Relaxed structures: Im-3m Cr(110) on Pm-3m FeCo(110)

1 cell of Cr(110) on 1 of FeCo(110), with [001] along [001]; the film is strained by −4.2% and −4.2% in the plane and +4.6% along its normal. The learned potential PET-MAD placed the film on the substrate, for up to three pairs of terminations. DFT then relaxed up to 6 Å on each side of the interface, with the rest of the substrate held and the rest of the film rigid, and the same atoms of each slab alone.

The interface (Co6Cr12Fe6), relaxed in r2SCAN+rVV10:
24
Lattice="2.8279 0 0 0 3.9993 0 0 0 36" pbc="T T F"
Co 1.414 0 6.558
Fe 0 2 6.558
Fe 0 0 8.558
Co 1.414 2 8.558
Co 1.414 0 10.558
Fe 0 2 10.558
Fe 0 0 12.554
Co 1.414 2 12.559
Co 1.414 0 14.555
Fe 0 2 14.563
Fe 0 0 16.546
Co 1.414 2 16.557
Cr 0 1.999 18.671
Cr 1.414 3.999 18.742
Cr 1.414 1.999 20.797
Cr 0 3.999 20.794
Cr 0 1.999 22.905
Cr 1.414 3.999 22.903
Cr 1.414 1.999 25.016
Cr 0 3.999 25.016
Cr 0 1.999 27.198
Cr 1.414 3.999 27.198
Cr 1.414 1.999 29.38
Cr 0 3.999 29.38

The strained slab of Im-3m Cr(110) alone (Cr12), relaxed in r2SCAN+rVV10:
12
Lattice="2.8279 0 0 0 3.9993 0 0 0 24" pbc="T T F"
Cr 2.828 1.999 6.713
Cr 1.414 3.999 6.713
Cr 1.414 1.999 8.841
Cr 0 3.999 8.841
Cr 0 1.999 10.964
Cr 1.414 3.999 10.964
Cr 1.414 1.999 13.091
Cr 0 3.998 13.091
Cr 0 1.999 15.273
Cr 1.414 3.998 15.273
Cr 1.414 1.999 17.455
Cr 0 3.998 17.455
